Relaxed point defects in InSrLaO4 (Pmc21)

Each is one defect in a periodic cell, named by the atoms that it adds and removes. Nearby atoms may have rearranged, and its site needn't be the most stable one. Unless it was free, the lattice is the bulk crystal's, which may come from another functional.

One O vacancy (In12La12O47Sr12, charge +2), loosely relaxed in r2SCAN:
83
Lattice="0 6.0455 -10.0393 0 6.0455 10.0393 10.4834 6.0455 0" pbc="T T T"
La 1.751 8.024 -8.258
O 7.003 9.685 -8.08
O 0.009 6.861 -7.028
O 3.493 6.861 -7.03
Sr 8.729 11.028 -6.805
Sr 1.751 5.106 -6.749
O 5.25 8.944 -5.476
O 8.759 8.924 -5.469
O 1.751 8.953 -5.451
In 6.997 7.54 -5.028
In 3.514 7.568 -5.016
In 10.471 13.615 -5.014
O 5.243 6.132 -4.514
O 1.751 6.163 -4.462
O 5.221 12.177 -4.531
O 8.74 12.18 -4.513
La 5.241 10.121 -3.271
La 8.715 10.123 -3.293
La 1.749 10.171 -3.256
La 1.756 4.093 -3.228
O 0.005 8.445 -3.058
O 3.496 8.446 -3.06
O 6.995 8.437 -3.082
O 0.015 2.42 -3.041
O 3.475 11.299 -2.006
O 6.995 11.283 -2.016
O 0.031 5.302 -1.937
O 3.47 5.304 -1.933
Sr 1.751 7.162 -1.893
Sr 5.262 7.105 -1.804
Sr 8.734 7.065 -1.834
Sr 5.253 13.111 -1.832
Sr 8.721 13.15 -1.8
O 8.644 9.104 -0.455
O 1.751 3.289 -0.444
O 5.203 9.175 -0.412
O 8.782 15.219 -0.412
O 1.751 9.103 -0.325
In 3.715 4.36 -0.079
In 10.271 10.407 -0.079
In 7.061 4.529 0.006
In 0.014 10.589 0.018
In 3.487 10.59 0.019
In 6.925 10.574 0.007
O 5.242 5.907 0.493
O 8.748 5.947 0.502
O 1.75 12.015 0.501
O 5.238 11.993 0.5
O 8.744 11.95 0.493
La 5.231 8 1.766
La 8.714 7.968 1.804
La 5.273 14.01 1.803
La 8.748 14.042 1.759
O 0.023 3.695 1.91
O 3.48 3.694 1.911
La 1.753 8.217 1.992
O 6.981 9.684 1.96
O 3.506 9.767 2.019
O 10.478 15.811 2.019
O 0.057 6.809 2.961
O 3.444 6.807 2.961
O 6.973 6.82 2.993
O 7.011 12.864 2.994
Sr 5.245 4.982 3.194
Sr 5.255 11.028 3.23
Sr 8.739 11.027 3.19
Sr 1.751 4.961 3.302
O 1.751 8.946 4.523
O 5.226 8.927 4.574
O 8.734 8.943 4.565
In 3.511 7.542 5.03
In 6.984 7.54 5.012
In 10.476 13.588 5.031
O 1.751 6.171 5.529
O 8.763 12.176 5.505
La 5.262 10.126 6.753
La 8.749 10.123 6.77
O 6.99 8.441 6.957
O 3.488 8.463 6.998
O 0.028 5.255 8.033
O 6.99 11.283 8.022
Sr 1.751 7.111 8.248
O 5.344 9.104 9.586

One O vacancy (In12La12O47Sr12, charge +1, atomic moments summing to 0.4 μB), loosely relaxed in r2SCAN:
83
Lattice="0 6.0455 -10.0393 0 6.0455 10.0393 10.4834 6.0455 0" pbc="T T T"
La 1.752 8.019 -8.273
O 7.002 9.689 -8.079
O 0.004 6.847 -7.027
O 3.496 6.846 -7.028
Sr 8.733 11.03 -6.811
O 5.249 8.946 -5.462
O 8.748 8.932 -5.461
O 1.75 8.955 -5.451
In 6.994 7.543 -5.02
In 3.508 7.563 -5.011
In 10.478 13.608 -5.009
O 5.246 6.134 -4.517
O 1.751 6.152 -4.489
O 5.233 12.175 -4.526
O 8.737 12.181 -4.516
La 5.243 10.121 -3.256
La 8.722 10.124 -3.274
La 1.749 10.151 -3.252
La 1.755 4.085 -3.24
O 0.013 2.398 -3.058
O 3.489 8.437 -3.051
O 6.993 8.429 -3.064
O 0.01 8.436 -3.048
O 6.996 5.249 -2.019
O 0.013 5.275 -2.002
O 3.488 5.277 -2
O 3.487 11.302 -2.009
O 6.99 11.294 -2.019
Sr 1.751 7.122 -1.833
Sr 5.251 7.099 -1.802
Sr 8.74 7.085 -1.814
Sr 5.248 13.131 -1.811
Sr 8.731 13.144 -1.798
O 1.751 3.198 -0.449
O 1.751 9.15 -0.367
O 5.222 9.181 -0.422
O 8.711 9.16 -0.447
O 8.761 15.227 -0.422
In 3.608 4.463 -0.037
In 7.034 4.538 0.005
In 10.377 10.508 -0.036
In 0.01 10.588 0.015
In 3.492 10.59 0.017
In 6.951 10.581 0.005
O 5.275 5.93 0.495
O 8.752 5.952 0.5
O 1.75 12.009 0.503
O 5.234 11.999 0.5
O 8.71 11.972 0.495
La 5.237 7.998 1.762
La 8.722 7.984 1.788
La 5.262 14.03 1.788
La 8.744 14.04 1.758
O 0.007 3.662 1.949
O 3.495 3.663 1.947
La 1.753 8.145 1.918
O 0 9.738 2.002
O 3.5 9.74 2.003
O 6.983 9.688 1.961
O 0.031 6.815 2.979
O 3.471 6.815 2.982
O 6.981 6.823 3.001
O 7.002 12.868 3
Sr 5.25 4.984 3.205
Sr 5.25 11.031 3.224
Sr 8.734 11.03 3.203
Sr 1.752 4.974 3.256
Sr 1.751 11.118 3.26
O 1.752 8.936 4.523
O 5.238 8.936 4.58
O 8.736 8.947 4.579
In 3.51 7.54 5.025
In 6.989 7.544 5.02
In 10.477 13.585 5.023
O 1.751 6.148 5.519
O 8.751 12.175 5.511
La 5.258 10.125 6.77
La 8.746 10.126 6.783
O 3.491 8.442 6.984
O 6.993 8.433 6.975
O 0.016 5.258 8.03
Sr 1.751 7.102 8.239
O 5.275 9.162 9.594

One Sr vacancy (In12La12O48Sr11, charge -2), loosely relaxed in r2SCAN:
83
Lattice="0 6.0455 -10.0393 0 6.0455 10.0393 10.4834 6.0455 0" pbc="T T T"
O 6.964 9.709 -8.079
O 3.553 6.825 -7.027
O 10.424 12.873 -7.029
Sr 8.699 11.018 -6.793
O 1.748 8.832 -5.516
O 5.253 8.944 -5.408
O 8.722 8.964 -5.401
In 3.515 7.505 -5.006
In 7.005 7.544 -5.013
In 10.464 13.55 -5.007
O 1.747 6.106 -4.561
O 5.259 6.129 -4.495
O 5.217 12.178 -4.472
O 8.719 12.175 -4.494
La 1.746 10.225 -3.495
La 1.75 4.097 -3.284
La 5.236 10.109 -3.217
La 8.727 10.108 -3.215
O 0.025 8.454 -3.083
O 3.468 8.456 -3.082
O 0.006 2.407 -3.027
O 6.984 8.402 -3.039
O 0.005 5.283 -2.051
O 3.489 5.286 -2.047
O 6.992 5.271 -2.02
O 3.449 11.278 -2.026
O 6.987 11.316 -2.019
Sr 5.231 7.092 -1.82
Sr 8.758 7.07 -1.833
Sr 1.747 7.173 -1.802
Sr 5.221 13.114 -1.832
Sr 8.744 13.136 -1.819
O 5.242 9.192 -0.484
O 8.708 9.196 -0.521
O 8.733 15.237 -0.485
O 1.745 3.195 -0.403
O 1.746 9.124 -0.316
In 6.977 4.54 0
In 0.015 4.556 -0.021
In 3.478 4.556 -0.019
In 0.05 10.555 0.009
In 3.442 10.555 0.01
In 6.998 10.586 0.001
O 1.747 5.978 0.384
O 8.718 5.933 0.458
O 5.228 5.969 0.463
O 5.257 11.979 0.458
O 8.749 12.012 0.462
O 1.746 11.992 0.554
La 5.239 8.023 1.748
La 8.721 7.963 1.724
La 5.255 14.008 1.725
La 8.737 14.065 1.745
O 3.643 3.604 1.873
La 1.75 7.784 1.901
O 10.337 9.649 1.873
O 3.536 9.694 1.972
O 7.015 9.71 1.962
O 10.441 15.737 1.971
La 1.752 2.289 2.06
O 6.958 6.805 3.022
O 3.603 6.924 3.027
O 7.019 12.85 3.022
O 10.375 12.971 3.028
Sr 1.746 11.06 3.08
Sr 5.088 4.978 3.239
Sr 5.279 11.019 3.244
Sr 8.889 11.025 3.238
O 8.725 8.944 4.632
O 1.749 8.975 4.561
O 5.257 8.967 4.641
In 6.972 7.543 5.027
In 0.019 7.554 5.049
In 3.477 7.554 5.047
O 1.749 6.295 5.649
O 8.762 12.179 5.567
La 5.244 10.111 6.828
La 8.744 10.111 6.822
O 3.489 8.45 7.012
O 6.992 8.404 7
O 0.045 5.234 8.014
Sr 1.747 7.115 8.343
O 5.269 9.196 9.518

One La vacancy (In12La11O48Sr12, charge -3), loosely relaxed in r2SCAN:
83
Lattice="0 6.0455 -10.0393 0 6.0455 10.0393 10.4834 6.0455 0" pbc="T T T"
La 1.747 8.012 -8.301
La 5.228 8.028 -8.228
O 6.985 9.714 -8.067
O 3.525 6.773 -7.079
O 10.446 12.82 -7.08
Sr 8.718 11.041 -6.833
O 1.744 8.687 -5.78
O 5.22 8.924 -5.558
O 8.719 8.946 -5.476
In 0.031 7.54 -5.055
In 3.457 7.538 -5.055
In 6.968 7.557 -5.011
O 5.278 6.101 -4.563
O 8.693 12.148 -4.562
O 1.743 6.083 -4.502
O 5.231 12.199 -4.547
La 8.671 10.143 -3.262
La 5.007 10.142 -3.24
La 1.75 4.068 -3.124
O 3.622 8.303 -3.106
O 6.934 8.462 -3.073
O 10.352 14.346 -3.104
O 10.429 8.459 -3.049
O 3.536 5.277 -2.011
O 6.949 11.308 -2.011
O 10.438 11.319 -2.013
Sr 1.746 7.377 -1.946
O 3.661 11.382 -1.867
Sr 5.258 7.09 -1.795
Sr 8.707 7.137 -1.765
Sr 8.714 13.135 -1.793
Sr 5.266 13.184 -1.762
O 1.742 3.171 -0.482
O 5.235 9.159 -0.392
O 8.714 9.211 -0.403
O 8.736 15.204 -0.392
O 1.745 9.152 -0.248
In 7.001 4.548 0.004
In 0.019 4.577 0.007
In 3.469 4.575 0.005
In 0.019 10.581 0.044
In 3.471 10.58 0.046
In 6.97 10.594 0.005
O 1.745 5.992 0.429
O 5.242 5.962 0.521
O 1.744 11.969 0.517
O 8.731 12.007 0.521
O 8.674 5.963 0.568
O 5.3 12.011 0.568
La 1.748 7.942 1.789
La 5.234 8.014 1.785
La 8.742 8.029 1.809
La 8.735 14.059 1.783
O 0.016 3.694 1.966
O 3.474 3.695 1.965
O 3.513 9.698 2.007
O 6.987 9.713 1.973
O 10.46 15.743 2.005
O 3.501 6.809 3.004
O 6.974 6.837 3.005
O 6.998 12.884 3.006
O 10.473 12.857 3.003
Sr 5.236 5.008 3.211
Sr 1.744 11.031 3.236
Sr 5.255 11.042 3.203
Sr 8.735 11.055 3.208
Sr 1.746 4.905 3.481
O 8.751 8.924 4.481
O 5.254 8.949 4.565
O 1.745 9.015 4.611
In 0.007 7.586 5.023
In 3.484 7.588 5.022
In 7.003 7.555 5.027
O 1.746 6.311 5.487
O 8.742 12.198 5.491
La 5.294 10.144 6.78
La 8.972 10.139 6.798
O 3.545 8.456 6.991
O 7.038 8.464 6.964
Sr 1.745 6.753 7.959
O 7.025 11.307 8.026
O 10.312 11.382 8.17
O 5.258 9.212 9.638

One La vacancy (In12La11O48Sr12, charge -2, atomic moments summing to 0.8 μB), loosely relaxed in r2SCAN:
83
Lattice="0 6.0455 -10.0393 0 6.0455 10.0393 10.4834 6.0455 0" pbc="T T T"
La 1.745 8.001 -8.296
La 5.227 8.023 -8.249
O 6.988 9.704 -8.078
O 3.502 6.772 -7.079
O 10.47 12.819 -7.079
Sr 8.719 11.053 -6.846
O 1.744 8.719 -5.744
O 5.2 8.927 -5.557
O 8.666 8.976 -5.486
In 0.046 7.541 -5.053
In 3.442 7.543 -5.054
In 6.917 7.564 -5.014
O 5.277 6.102 -4.562
O 8.696 12.146 -4.56
O 1.744 6.029 -4.528
O 5.249 12.198 -4.536
La 5.001 10.123 -3.227
La 8.643 10.161 -3.245
La 1.745 4.078 -3.089
O 3.621 8.291 -3.1
O 6.93 8.46 -3.074
O 10.418 8.469 -3.072
O 10.352 14.338 -3.1
O 3.528 5.272 -2.007
O 7.032 5.269 -2.005
O 6.943 11.312 -2.005
O 10.448 11.318 -2.004
Sr 1.745 7.376 -1.928
O 3.624 11.397 -1.888
Sr 5.26 7.09 -1.785
Sr 8.696 7.137 -1.769
Sr 8.715 13.135 -1.785
Sr 5.277 13.182 -1.768
O 1.746 3.133 -0.508
O 5.218 9.168 -0.404
O 8.71 9.211 -0.408
O 8.753 15.215 -0.404
O 1.743 9.148 -0.23
In 0.011 4.572 0.008
In 3.478 4.574 0.007
In 7.007 4.553 0.005
In 0.026 10.574 0.039
In 3.461 10.575 0.039
In 6.965 10.597 0.005
O 1.745 5.957 0.477
O 5.237 5.961 0.524
O 1.744 11.97 0.526
O 8.736 12.005 0.525
O 8.683 5.964 0.56
O 5.289 12.008 0.56
La 1.745 7.929 1.797
La 5.244 8.012 1.764
La 8.743 8.023 1.791
La 8.728 14.058 1.764
O 0.02 3.686 1.96
O 3.471 3.687 1.959
O 3.504 9.686 2.02
O 6.984 9.703 1.962
O 10.467 15.732 2.02
O 3.515 6.794 3.032
O 6.981 6.846 3.002
O 10.458 12.841 3.032
O 6.991 12.891 3.001
Sr 5.26 4.997 3.208
Sr 1.744 11.009 3.232
Sr 8.713 11.041 3.209
Sr 5.253 11.051 3.195
Sr 1.744 4.898 3.394
O 8.773 8.925 4.483
O 1.745 8.815 4.59
O 5.306 8.974 4.555
In 3.657 7.611 5.013
In 7.057 7.564 5.027
In 10.315 13.659 5.012
O 1.744 6.47 5.465
O 8.723 12.199 5.502
La 8.967 10.123 6.812
La 5.338 10.165 6.791
O 3.558 8.47 6.967
O 7.044 8.459 6.967
Sr 1.745 6.863 8.083
O 10.349 11.397 8.151
O 5.262 9.212 9.63

One In vacancy (In11La12O48Sr12, charge -3), loosely relaxed in r2SCAN:
83
Lattice="0 6.0455 -10.0393 0 6.0455 10.0393 10.4834 6.0455 0" pbc="T T T"
O 6.997 9.715 -8.054
O 0.001 6.78 -7.018
O 3.489 6.849 -7.041
Sr 8.746 11.067 -6.818
O 1.763 8.973 -5.417
O 5.223 8.964 -5.432
O 8.749 8.951 -5.429
In 0.002 7.538 -5.031
In 3.487 7.548 -5.017
In 6.984 7.549 -5.006
O 1.789 6.138 -4.544
O 5.229 6.127 -4.515
O 5.253 12.173 -4.514
O 8.696 12.184 -4.542
La 1.74 10.101 -3.251
La 1.732 4.097 -3.177
La 5.237 10.124 -3.245
La 8.752 10.14 -3.176
O 6.949 8.397 -3.075
O 10.482 14.461 -3.065
O 0.001 2.351 -3.032
O 3.484 8.405 -3.037
O 0 5.288 -2.253
O 3.543 5.252 -2.04
O 3.486 11.301 -2.042
O 6.941 11.299 -2.041
Sr 5.242 7.105 -1.777
Sr 8.714 7.071 -1.825
Sr 5.242 13.152 -1.774
Sr 1.733 7.049 -1.746
Sr 8.75 13.096 -1.742
O 1.713 9.211 -0.464
O 8.772 15.257 -0.461
O 2.216 2.906 -0.432
O 8.269 8.951 -0.433
O 5.133 9.204 -0.438
In 3.575 4.547 0.014
In 7.044 4.547 0.001
In 0 10.593 0.004
In 3.44 10.591 0.004
In 6.911 10.594 0.013
O 8.778 5.932 0.488
O 5.385 5.952 0.495
O 2.289 6.238 0.512
O 1.705 11.976 0.489
O 5.101 11.997 0.495
O 8.198 12.282 0.515
La 1.724 2.046 1.68
La 8.763 8.092 1.681
La 5.232 14.04 1.749
La 1.781 8.024 1.789
La 5.249 7.995 1.75
La 8.705 14.069 1.788
O 3.566 3.691 2.015
O 0.001 9.716 1.968
O 3.487 9.713 1.986
O 6.919 9.736 2.013
O 0.001 3.54 2.107
O 0.002 6.813 2.987
O 6.996 6.849 2.998
O 3.55 6.837 3.058
O 6.933 12.883 3.057
Sr 1.74 4.986 3.154
Sr 5.272 4.994 3.234
Sr 5.212 11.04 3.232
Sr 8.745 11.033 3.152
Sr 1.74 11.066 3.218
O 1.735 8.953 4.612
O 5.263 8.965 4.607
O 8.722 8.973 4.623
In 0.001 7.548 5.021
In 6.997 7.546 5.023
In 3.5 7.551 5.032
O 1.74 6.119 5.491
O 8.745 12.163 5.489
La 5.249 10.125 6.795
La 8.741 10.104 6.789
O 3.535 8.399 6.964
O 7.001 8.404 7.003
O 0.001 5.243 7.995
O 6.998 11.304 7.996
Sr 1.77 7.073 8.216
O 5.351 9.205 9.601

One In vacancy (In11La12O48Sr12, charge -2, atomic moments summing to 0.9 μB), loosely relaxed in r2SCAN:
83
Lattice="0 6.0455 -10.0393 0 6.0455 10.0393 10.4834 6.0455 0" pbc="T T T"
La 1.77 8.025 -8.332
O 6.995 9.719 -8.056
O 0 6.816 -7.041
O 3.496 6.84 -7.04
Sr 5.273 11.034 -6.794
Sr 8.744 11.052 -6.81
O 1.743 8.966 -5.467
O 8.748 8.946 -5.429
O 5.225 8.959 -5.424
In 0.001 7.523 -5.022
In 3.49 7.543 -5.015
In 6.983 7.549 -4.992
O 1.78 6.14 -4.556
O 8.704 12.187 -4.555
O 5.228 6.127 -4.504
O 5.255 12.173 -4.503
La 1.737 10.096 -3.263
La 1.733 4.111 -3.184
La 5.245 10.121 -3.233
La 8.751 10.155 -3.185
O 6.966 8.4 -3.053
O 10.482 14.464 -3.069
O 0 2.353 -3.033
O 3.473 8.41 -3.045
O -0.001 5.292 -2.245
O 3.537 5.255 -2.031
O 3.481 11.296 -2.043
O 6.949 11.299 -2.031
Sr 5.24 7.104 -1.787
Sr 8.722 7.062 -1.836
Sr 5.248 13.148 -1.786
Sr 1.729 7.051 -1.739
Sr 8.752 13.096 -1.735
O 1.714 9.213 -0.458
O 8.77 15.26 -0.457
O 2.161 2.952 -0.429
O 8.33 9.001 -0.43
O 5.159 9.204 -0.444
In 7.045 4.544 -0.002
In 3.59 4.576 0.024
In 0 10.589 -0.003
In 3.441 10.586 -0.001
In 6.896 10.622 0.024
O 8.774 5.943 0.488
O 5.39 5.956 0.492
O 2.281 6.234 0.533
O 1.712 11.986 0.487
O 5.095 12 0.491
O 8.204 12.279 0.535
La 5.226 7.988 1.748
La 8.711 8.026 1.712
La 5.257 14.032 1.748
La 1.779 8.035 1.796
La 8.706 14.079 1.794
O -0.001 3.559 2.016
O 3.562 3.674 2.003
O -0.001 9.729 1.97
O 3.49 9.718 1.984
O 6.922 9.72 2.002
O 0 6.804 2.985
O 6.987 6.84 3
O 3.551 6.835 3.069
O 6.934 12.881 3.069
Sr 1.767 5.007 3.156
Sr 5.212 11.033 3.243
Sr 1.739 11.051 3.227
Sr 8.714 11.053 3.154
O 1.737 8.948 4.612
O 5.261 8.959 4.616
O 8.741 8.965 4.573
In 0.002 7.542 5.019
In 3.501 7.549 5.047
In 6.994 7.542 5.026
O 1.744 6.118 5.496
O 8.741 12.164 5.495
La 5.243 10.125 6.807
La 8.745 10.098 6.776
O 3.521 8.401 6.985
O 7.012 8.41 6.995
O 0 5.246 7.993
O 7.005 11.299 7.996
Sr 1.763 7.063 8.203
O 5.33 9.205 9.597

One interstitial O atom (In12La12O49Sr12, charge -2), loosely relaxed in r2SCAN:
85
Lattice="0 6.0455 -10.0393 0 6.0455 10.0393 10.4834 6.0455 0" pbc="T T T"
La 1.735 8.081 -8.251
O 7.073 9.576 -8.051
O 0.009 6.836 -7.023
O 3.463 6.834 -7.025
Sr 5.3 10.989 -6.783
Sr 8.76 10.966 -6.839
O 1.736 8.916 -5.424
O 5.233 8.909 -5.447
O 8.729 8.912 -5.412
In 3.476 7.508 -4.99
In 6.966 7.498 -4.992
In 10.479 13.554 -4.988
O 1.735 6.108 -4.516
O 5.203 6.091 -4.539
O 5.264 12.14 -4.49
O 8.75 12.136 -4.54
La 8.703 10.1 -3.259
La 1.736 4.088 -3.204
La 5.221 10.086 -3.221
La 1.738 10.098 -3.139
O 3.484 8.4 -3.04
O 6.937 8.375 -3.031
O 10.455 8.39 -3.004
O 10.47 14.449 -3.04
O 3.539 5.168 -2.067
O 10.418 11.215 -2.068
O 3.502 11.345 -2.015
O 6.973 11.263 -2.026
Sr 8.687 7.076 -1.779
Sr 5.27 13.119 -1.78
Sr 1.735 7.077 -1.688
Sr 5.153 7.053 -1.696
Sr 8.804 13.098 -1.698
O 1.735 9.392 -0.577
O 5.21 9.213 -0.483
O 8.746 15.256 -0.483
O 1.738 3.415 -0.364
O 8.698 9.144 -0.396
In 7.095 4.458 0.019
In 3.671 4.626 0.035
In 6.864 10.505 0.017
In 0.01 10.616 0.017
In 3.459 10.617 0.015
In 10.287 10.672 0.03
O 0.269 6.77 0.256
O 3.201 6.768 0.259
O 8.813 5.946 0.529
O 5.143 11.991 0.527
O 1.736 12.112 0.511
O 5.612 5.83 0.576
O 8.347 11.877 0.577
La 1.734 7.91 1.654
La 5.121 7.862 1.707
La 8.842 13.909 1.709
La 8.688 7.978 1.804
La 5.27 14.022 1.803
O 3.452 9.694 1.949
O 3.505 3.718 1.99
O 6.885 9.58 1.987
O 0.022 9.694 1.95
O 10.451 9.765 1.985
O 6.995 6.77 3.042
O 6.961 12.815 3.041
O 3.481 6.738 3.118
O 10.477 12.781 3.119
Sr 1.735 11 3.219
Sr 5.196 10.966 3.202
Sr 8.658 10.99 3.254
Sr 1.735 4.966 3.388
O 5.226 8.915 4.628
O 8.724 8.91 4.589
O 1.737 8.949 4.681
In 6.988 7.501 5.046
In 3.484 7.523 5.081
In 10.474 13.568 5.081
O 8.693 12.14 5.548
O 1.737 6.117 5.618
La 5.26 10.102 6.782
La 8.729 10.087 6.815
O 3.503 8.392 7.036
O 7.019 8.374 7.009
O 6.986 11.265 8.016
O 10.453 11.343 8.025
Sr 1.736 7.137 8.277
O 5.261 9.144 9.642

One interstitial O atom (In12La12O49Sr12, charge -1, atomic moments summing to 0.9 μB), loosely relaxed in r2SCAN:
85
Lattice="0 6.0455 -10.0393 0 6.0455 10.0393 10.4834 6.0455 0" pbc="T T T"
La 1.736 8.057 -8.242
O 7.042 9.618 -8.054
O -0.001 6.834 -7.019
O 3.473 6.834 -7.02
Sr 5.27 11 -6.796
Sr 8.743 10.99 -6.819
O 5.234 8.918 -5.455
O 1.737 8.934 -5.431
O 8.721 8.918 -5.426
In 3.48 7.529 -4.992
In 6.968 7.509 -4.995
In 10.477 13.576 -4.991
O 1.736 6.128 -4.511
O 5.215 6.107 -4.533
O 5.266 12.146 -4.493
O 8.741 12.153 -4.531
La 8.703 10.101 -3.269
La 1.736 4.083 -3.231
La 1.74 10.116 -3.158
La 5.225 10.096 -3.233
O 3.488 8.412 -3.036
O 6.941 8.384 -3.032
O 10.457 8.398 -3.009
O 10.468 14.459 -3.036
O 3.53 5.174 -2.073
O 10.428 11.22 -2.073
O 3.503 11.335 -2.008
O 6.975 11.264 -2.011
Sr 8.69 7.074 -1.783
Sr 5.268 13.119 -1.784
Sr 1.737 7.091 -1.75
Sr 5.175 7.056 -1.734
Sr 8.78 13.101 -1.734
O 1.734 9.349 -0.528
O 1.736 3.324 -0.398
O 8.69 9.143 -0.406
O 5.208 9.184 -0.444
O 8.744 15.229 -0.442
In 3.63 4.524 -0.009
In 7.063 4.485 0.023
In 6.89 10.528 0.021
In 0.006 10.604 0.02
In 3.463 10.605 0.017
In 10.326 10.574 -0.009
O 0.497 6.577 0.338
O 2.981 6.58 0.334
O 5.483 5.877 0.542
O 8.777 5.936 0.528
O 8.471 11.921 0.542
O 5.178 11.981 0.526
O 1.736 12.084 0.52
La 5.153 7.914 1.744
La 8.802 13.958 1.744
La 1.735 8.003 1.805
La 8.698 7.976 1.803
La 5.261 14.022 1.803
O 3.498 3.687 1.974
O 6.914 9.618 1.984
O 0.005 9.706 1.974
O 3.467 9.708 1.972
O 10.458 9.734 1.974
O 6.978 6.789 3.026
O 6.978 12.835 3.025
O 3.486 6.777 3.115
O 10.47 12.821 3.115
Sr 1.737 11.042 3.237
Sr 5.214 10.992 3.216
Sr 8.686 11 3.242
Sr 1.737 4.975 3.329
O 1.737 8.945 4.641
O 5.236 8.92 4.612
O 8.724 8.92 4.586
In 6.989 7.511 5.044
In 3.492 7.52 5.089
In 10.467 13.565 5.089
O 8.691 12.145 5.547
O 1.737 6.117 5.596
La 5.26 10.103 6.771
La 8.727 10.097 6.809
O 3.502 8.399 7.031
O 7.016 8.383 7.008
O 6.982 11.267 8.03
O 10.454 11.332 8.032
Sr 1.737 7.129 8.278
O 5.268 9.143 9.635

One interstitial Sr atom (In12La12O48Sr13, charge +2), loosely relaxed in r2SCAN:
85
Lattice="0 6.0455 -10.0393 0 6.0455 10.0393 10.4834 6.0455 0" pbc="T T T"
La 1.826 7.971 -8.242
O 6.997 9.746 -8.017
O 3.515 6.826 -6.999
O 0.021 6.861 -7.016
Sr 5.291 11.031 -6.787
Sr 8.781 11.081 -6.783
O 1.754 8.941 -5.446
O 8.829 8.917 -5.432
O 5.24 8.954 -5.437
In 0.023 7.544 -4.991
In 3.532 7.546 -4.995
In 6.956 7.536 -4.981
O 1.756 6.124 -4.491
O 5.242 6.133 -4.488
O 5.284 12.18 -4.486
O 8.77 12.171 -4.491
La 1.849 4.1 -3.309
La 8.678 10.149 -3.308
La 1.748 10.069 -3.229
La 5.238 10.128 -3.247
O 7.006 8.43 -3.074
O 0.023 8.367 -3.013
O 3.506 8.411 -3.041
O 0.022 2.419 -2.829
O 3.531 5.227 -2.019
O 3.524 11.253 -2.037
O 6.995 11.274 -2.018
Sr 8.662 6.953 -1.885
O 0.023 5.144 -1.767
Sr 1.852 7.111 -1.788
Sr 5.266 7.108 -1.78
Sr 5.261 13.155 -1.779
Sr 8.675 13.157 -1.789
In 0.024 3.262 -0.75
O 2.024 2.962 -0.499
O 8.507 9.011 -0.502
O 1.746 9.209 -0.418
O 5.21 9.199 -0.411
O 8.78 15.255 -0.417
In 7.055 4.545 0.015
In 3.67 4.607 0.037
In 0.022 10.596 0.022
In 3.472 10.588 0.017
In 6.858 10.652 0.037
O 5.413 5.964 0.502
O 8.782 5.959 0.507
O 2.285 6.253 0.534
O 1.746 12.002 0.509
O 5.114 12.009 0.501
O 8.238 12.301 0.534
Sr 0.02 5.686 0.664
O 0.023 3.589 1.627
La 5.265 7.985 1.76
La 8.701 7.971 1.797
La 5.263 14.028 1.761
La 1.863 8.154 1.878
La 8.664 14.201 1.878
O 3.536 3.662 1.961
O 0.021 9.731 2.008
O 3.53 9.745 2.022
O 6.994 9.709 1.962
O 0.021 6.694 2.897
O 7.012 6.827 3.039
O 3.554 6.835 3.086
O 6.974 12.879 3.087
Sr 5.234 11.031 3.249
Sr 1.886 4.973 3.313
Sr 8.643 11.018 3.315
Sr 1.745 11.081 3.254
O 1.697 8.917 4.605
O 8.774 8.94 4.595
O 5.287 8.957 4.603
In 0.022 7.492 5.014
In 6.994 7.547 5.043
In 3.57 7.538 5.057
O 1.731 6.144 5.548
O 8.796 12.189 5.548
La 5.288 10.128 6.794
La 8.781 10.066 6.812
O 3.521 8.429 6.965
O 7.019 8.41 6.997
O 0.022 5.223 8.012
O 7.003 11.253 8
Sr 1.865 6.954 8.154
O 5.318 9.2 9.629

One interstitial Sr atom (In12La12O48Sr13, charge +1, atomic moments summing to 0.7 μB), loosely relaxed in r2SCAN:
85
Lattice="0 6.0455 -10.0393 0 6.0455 10.0393 10.4834 6.0455 0" pbc="T T T"
La 1.776 8.005 -8.27
O 6.993 9.738 -8.015
O 0.021 6.831 -7.01
O 3.495 6.842 -7.009
Sr 8.775 11.081 -6.802
O 1.767 8.935 -5.395
O 8.81 8.917 -5.449
O 5.24 8.963 -5.444
In 0.021 7.549 -5.003
In 6.968 7.545 -4.995
In 3.528 7.552 -4.999
O 1.758 6.124 -4.494
O 5.246 6.142 -4.505
O 5.279 12.187 -4.505
O 8.768 12.168 -4.495
La 1.839 4.109 -3.305
La 5.232 10.14 -3.258
La 8.689 10.153 -3.309
La 1.747 10.062 -3.208
O 6.999 8.435 -3.082
O 0.023 8.348 -3.009
O 3.516 8.405 -3.033
O 0.022 2.4 -2.937
O 3.555 5.253 -2.043
O 3.531 11.261 -2.036
O 6.974 11.298 -2.044
Sr 8.65 6.96 -1.874
O 0.021 5.04 -1.796
Sr 1.844 7.096 -1.787
Sr 5.267 7.12 -1.769
Sr 8.685 13.141 -1.79
Sr 5.261 13.166 -1.773
In 0.02 3.065 -0.815
O 2.1 3.074 -0.506
O 8.424 9.116 -0.507
O 1.745 9.215 -0.441
O 5.193 9.204 -0.408
O 8.782 15.259 -0.44
In 7.049 4.538 0.022
In 3.663 4.606 0.028
In 0.021 10.617 0.027
In 3.479 10.585 0.021
In 6.866 10.651 0.026
O 8.741 5.934 0.515
O 5.392 5.964 0.507
O 2.257 6.254 0.518
O 1.787 11.981 0.515
O 5.138 12.011 0.504
O 8.275 12.298 0.517
Sr 0.025 5.517 0.648
La 5.273 8.001 1.768
La 8.749 8.005 1.77
La 5.255 14.045 1.77
La 1.849 8.137 1.859
La 8.677 14.18 1.861
O 0.022 3.626 1.983
O 3.53 3.675 1.98
O 0.021 9.738 1.998
O 3.534 9.738 2.023
O 6.997 9.72 1.978
O 0.023 6.717 2.886
O 7.031 6.842 3.032
O 3.553 6.837 3.074
O 6.974 12.881 3.073
Sr 5.288 5 3.24
Sr 5.239 11.046 3.237
Sr 1.751 11.082 3.238
Sr 1.863 4.957 3.348
Sr 8.664 11.002 3.345
O 1.718 8.918 4.591
O 8.759 8.934 4.643
O 5.286 8.963 4.594
In 0.022 7.505 5.017
In 3.558 7.547 5.046
In 6.998 7.55 5.043
O 1.738 6.142 5.56
O 8.788 12.187 5.56
La 5.295 10.139 6.782
La 8.782 10.06 6.831
O 3.527 8.436 6.958
O 7.013 8.406 7.006
O 0.022 5.231 8.015
O 6.997 11.26 8.004
Sr 1.877 6.961 8.164
O 5.334 9.203 9.632
